Relaxed structures from a DFT study of C on Al's site next to C on O's site in Al2O3 (R-3c)

They can include metastable forms, forms that only their symmetry keeps from distorting, and reference structures, such as a clean host or a free molecule. Many lattices were held, and may come from another functional. Learned potentials proposed many of the starting structures, and made any amorphous part.

A supercell with the defect (31 Al, 2 C and 47 O atoms, charge -1), relaxed in r2SCAN:
80
Lattice="4.7596 8.2438 0 9.5191 0 0 4.7596 -2.7479 -8.6642" pbc="T T T"
Al 9.539 -0.007 -8.383
Al 14.28 0.019 -8.41
Al 11.881 4.109 -8.385
Al 16.664 4.128 -8.425
O 5.686 -1.36 -7.557
O 10.437 -1.427 -7.632
O 12.635 -0.118 -7.608
O 10.235 1.495 -7.607
O 15.043 1.511 -7.614
O 8.051 2.745 -7.588
O 12.835 2.755 -7.611
O 10.205 4.037 -7.618
O 15.007 4.023 -7.586
O 12.62 5.6 -7.551
O 17.399 5.603 -7.576
O 7.888 -0.122 -7.548
Al 7.145 1.373 -6.728
Al 9.526 5.503 -6.731
Al 14.278 5.495 -6.726
Al 11.899 1.368 -6.558
Al 11.9 -1.392 -6.286
Al 14.286 2.744 -6.28
Al 9.519 2.751 -6.272
Al 7.154 -1.367 -6.22
O 11.121 0.011 -5.58
O 11.143 2.743 -5.572
O 13.445 1.375 -5.536
O 4.016 -1.459 -5.386
O 8.798 -1.507 -5.388
O 6.422 0.119 -5.4
O 8.62 1.374 -5.393
O 6.431 2.634 -5.422
O 13.536 4.201 -5.385
O 8.785 4.254 -5.412
O 10.967 5.52 -5.396
O 15.732 5.462 -5.429
Al 9.669 0.007 -4.571
Al 4.712 0.1 -4.616
Al 11.836 4.045 -4.618
Al 7.138 4.116 -4.578
Al 7.177 1.358 -4.096
Al 9.511 5.535 -4.096
Al 14.259 5.463 -4.098
O 8.074 -0.014 -3.241
O 3.183 0.211 -3.209
O 5.501 1.263 -3.237
C 10.521 1.317 -3.202
C 11.837 1.373 -3.218
O 12.583 2.595 -3.186
O 7.859 2.878 -3.247
O 5.663 4.092 -3.247
O 10.457 4.178 -3.233
O 12.618 5.302 -3.235
O 7.857 5.412 -3.247
O 15.009 6.899 -3.234
O 10.192 7.037 -3.237
Al 4.79 2.72 -2.366
Al 9.529 2.79 -2.418
Al 7.1 6.867 -2.366
Al 11.903 6.866 -2.417
Al 4.805 0.016 -1.886
Al 9.526 0 -1.94
Al 7.14 4.122 -1.924
Al 11.864 4.152 -1.874
O 6.443 -0.105 -1.083
O 8.804 1.489 -1.078
O 6.22 2.745 -1.085
O 4.019 3.99 -1.104
O 8.797 4.024 -1.102
O 6.413 5.593 -1.08
O 11.153 5.644 -1.087
O 8.595 6.895 -1.112
O 13.353 6.85 -1.097
O 1.648 -0.149 -1.02
O 4.041 1.472 -1.046
O 11 2.803 -0.995
Al 2.372 1.373 -0.199
Al 7.165 1.391 -0.231
Al 4.763 5.482 -0.237
Al 9.498 5.508 -0.233

A supercell with the defect (31 Al, 2 C and 47 O atoms, charge -1), relaxed in HSE06:
80
Lattice="4.7596 8.2438 0 9.5191 0 0 4.7596 -2.7479 -8.6642" pbc="T T T"
Al 9.54 -0.007 -8.38
Al 14.28 0.019 -8.41
Al 11.88 4.109 -8.382
Al 16.664 4.129 -8.423
O 5.686 -1.359 -7.557
O 10.438 -1.427 -7.632
O 12.635 -0.118 -7.61
O 10.233 1.495 -7.607
O 15.043 1.512 -7.615
O 8.051 2.745 -7.588
O 12.836 2.757 -7.612
O 10.205 4.037 -7.617
O 15.007 4.024 -7.586
O 12.62 5.601 -7.55
O 17.399 5.603 -7.575
O 7.889 -0.121 -7.548
Al 7.145 1.374 -6.73
Al 9.527 5.504 -6.732
Al 14.278 5.496 -6.727
Al 11.899 1.367 -6.558
Al 11.9 -1.392 -6.285
Al 14.287 2.745 -6.281
Al 9.518 2.751 -6.271
Al 7.156 -1.366 -6.219
O 11.123 0.011 -5.583
O 11.142 2.743 -5.573
O 13.447 1.375 -5.54
O 4.016 -1.457 -5.385
O 8.8 -1.507 -5.388
O 6.423 0.12 -5.401
O 8.62 1.375 -5.392
O 6.432 2.634 -5.422
O 13.535 4.2 -5.384
O 8.785 4.255 -5.411
O 10.966 5.522 -5.397
O 15.731 5.461 -5.429
Al 9.675 0.008 -4.569
Al 4.716 0.101 -4.621
Al 11.832 4.047 -4.622
Al 7.138 4.115 -4.579
Al 7.18 1.357 -4.095
Al 9.509 5.537 -4.095
Al 14.259 5.462 -4.097
O 8.074 -0.015 -3.241
O 3.171 0.222 -3.208
O 5.5 1.261 -3.237
C 10.526 1.316 -3.198
C 11.846 1.37 -3.213
O 12.578 2.581 -3.182
O 7.858 2.879 -3.248
O 5.662 4.09 -3.247
O 10.458 4.181 -3.236
O 12.617 5.3 -3.236
O 7.856 5.413 -3.247
O 15.009 6.896 -3.235
O 10.189 7.039 -3.238
Al 4.789 2.718 -2.366
Al 9.531 2.789 -2.423
Al 7.097 6.867 -2.365
Al 11.904 6.866 -2.418
Al 4.808 0.016 -1.883
Al 9.526 0.002 -1.939
Al 7.14 4.121 -1.924
Al 11.863 4.153 -1.871
O 6.444 -0.105 -1.082
O 8.803 1.489 -1.077
O 6.219 2.745 -1.085
O 4.017 3.989 -1.106
O 8.798 4.024 -1.105
O 6.413 5.592 -1.08
O 11.152 5.646 -1.088
O 8.595 6.896 -1.114
O 13.353 6.85 -1.097
O 1.648 -0.151 -1.017
O 4.042 1.47 -1.044
O 11.001 2.805 -0.992
Al 2.371 1.373 -0.2
Al 7.166 1.393 -0.232
Al 4.763 5.482 -0.238
Al 9.496 5.509 -0.235

A supercell with the defect (31 Al, 2 C and 47 O atoms, charge -1), relaxed in PBEsol:
80
Lattice="4.7596 8.2438 0 9.5191 0 0 4.7596 -2.7479 -8.6642" pbc="T T T"
Al 9.54 -0.006 -8.38
Al 14.278 0.02 -8.407
Al 11.88 4.107 -8.381
Al 16.664 4.129 -8.424
O 5.686 -1.358 -7.555
O 10.438 -1.43 -7.634
O 12.631 -0.115 -7.606
O 10.238 1.497 -7.605
O 15.043 1.513 -7.615
O 8.052 2.744 -7.59
O 12.835 2.751 -7.609
O 10.202 4.037 -7.618
O 15.006 4.022 -7.588
O 12.618 5.601 -7.551
O 17.399 5.604 -7.577
O 7.888 -0.123 -7.548
Al 7.145 1.372 -6.73
Al 9.527 5.505 -6.731
Al 14.277 5.495 -6.728
Al 11.898 1.367 -6.562
Al 11.899 -1.392 -6.284
Al 14.286 2.744 -6.278
Al 9.518 2.751 -6.269
Al 7.154 -1.367 -6.218
O 11.123 0.014 -5.576
O 11.143 2.738 -5.567
O 13.441 1.377 -5.531
O 4.017 -1.461 -5.386
O 8.8 -1.505 -5.387
O 6.421 0.12 -5.4
O 8.618 1.374 -5.393
O 6.431 2.633 -5.422
O 13.537 4.202 -5.385
O 8.786 4.254 -5.411
O 10.967 5.519 -5.394
O 15.731 5.462 -5.429
Al 9.667 0.01 -4.568
Al 4.713 0.098 -4.617
Al 11.838 4.043 -4.616
Al 7.138 4.116 -4.579
Al 7.176 1.359 -4.094
Al 9.511 5.533 -4.094
Al 14.261 5.464 -4.098
O 8.077 -0.015 -3.246
O 3.182 0.218 -3.212
O 5.502 1.262 -3.235
C 10.522 1.314 -3.204
C 11.847 1.372 -3.22
O 12.582 2.592 -3.191
O 7.857 2.879 -3.247
O 5.665 4.093 -3.248
O 10.458 4.179 -3.232
O 12.618 5.297 -3.237
O 7.856 5.412 -3.247
O 15.007 6.899 -3.232
O 10.189 7.04 -3.239
Al 4.789 2.722 -2.369
Al 9.53 2.785 -2.422
Al 7.101 6.872 -2.37
Al 11.903 6.865 -2.423
Al 4.806 0.018 -1.883
Al 9.527 0.002 -1.94
Al 7.14 4.123 -1.922
Al 11.863 4.15 -1.872
O 6.446 -0.106 -1.085
O 8.804 1.49 -1.078
O 6.219 2.746 -1.083
O 4.019 3.989 -1.105
O 8.798 4.022 -1.102
O 6.415 5.595 -1.078
O 11.152 5.647 -1.09
O 8.593 6.896 -1.111
O 13.352 6.85 -1.1
O 1.648 -0.149 -1.02
O 4.04 1.474 -1.047
O 10.999 2.802 -0.995
Al 2.371 1.373 -0.203
Al 7.165 1.391 -0.233
Al 4.762 5.483 -0.24
Al 9.498 5.509 -0.236

A supercell with the defect (31 Al, 2 C and 47 O atoms, charge -1), relaxed in RPBE:
80
Lattice="4.7596 8.2438 0 9.5191 0 0 4.7596 -2.7479 -8.6642" pbc="T T T"
Al 9.541 -0.006 -8.38
Al 14.278 0.02 -8.408
Al 11.88 4.107 -8.381
Al 16.664 4.129 -8.424
O 5.682 -1.358 -7.555
O 10.434 -1.429 -7.632
O 12.633 -0.11 -7.607
O 10.241 1.493 -7.605
O 15.045 1.509 -7.614
O 8.048 2.744 -7.589
O 12.83 2.75 -7.609
O 10.205 4.04 -7.617
O 15.008 4.026 -7.587
O 12.62 5.597 -7.55
O 17.401 5.601 -7.577
O 7.891 -0.12 -7.548
Al 7.145 1.372 -6.73
Al 9.527 5.505 -6.731
Al 14.277 5.495 -6.727
Al 11.898 1.367 -6.559
Al 11.899 -1.391 -6.282
Al 14.286 2.744 -6.277
Al 9.518 2.75 -6.268
Al 7.155 -1.368 -6.217
O 11.125 0.013 -5.57
O 11.141 2.736 -5.561
O 13.442 1.379 -5.527
O 4.015 -1.457 -5.385
O 8.798 -1.501 -5.387
O 6.419 0.116 -5.4
O 8.623 1.374 -5.392
O 6.43 2.636 -5.421
O 13.535 4.198 -5.384
O 8.784 4.25 -5.411
O 10.972 5.518 -5.394
O 15.735 5.462 -5.428
Al 9.668 0.012 -4.566
Al 4.712 0.098 -4.617
Al 11.838 4.04 -4.614
Al 7.138 4.116 -4.578
Al 7.176 1.359 -4.094
Al 9.512 5.533 -4.094
Al 14.26 5.465 -4.097
O 8.073 -0.015 -3.246
O 3.18 0.209 -3.22
O 5.503 1.265 -3.236
C 10.516 1.316 -3.208
C 11.84 1.371 -3.224
O 12.584 2.596 -3.199
O 7.86 2.874 -3.247
O 5.66 4.093 -3.248
O 10.454 4.177 -3.233
O 12.62 5.303 -3.236
O 7.859 5.416 -3.247
O 15.01 6.898 -3.233
O 10.193 7.035 -3.239
Al 4.788 2.722 -2.369
Al 9.53 2.783 -2.423
Al 7.102 6.872 -2.371
Al 11.904 6.865 -2.424
Al 4.808 0.017 -1.884
Al 9.528 0.003 -1.942
Al 7.141 4.123 -1.922
Al 11.863 4.151 -1.873
O 6.445 -0.101 -1.084
O 8.803 1.487 -1.079
O 6.223 2.746 -1.084
O 4.017 3.992 -1.105
O 8.797 4.026 -1.103
O 6.413 5.591 -1.079
O 11.15 5.643 -1.089
O 8.597 6.896 -1.111
O 13.357 6.85 -1.1
O 1.645 -0.145 -1.02
O 4.038 1.47 -1.047
O 11.003 2.801 -0.996
Al 2.371 1.372 -0.203
Al 7.166 1.392 -0.233
Al 4.763 5.483 -0.24
Al 9.497 5.509 -0.235
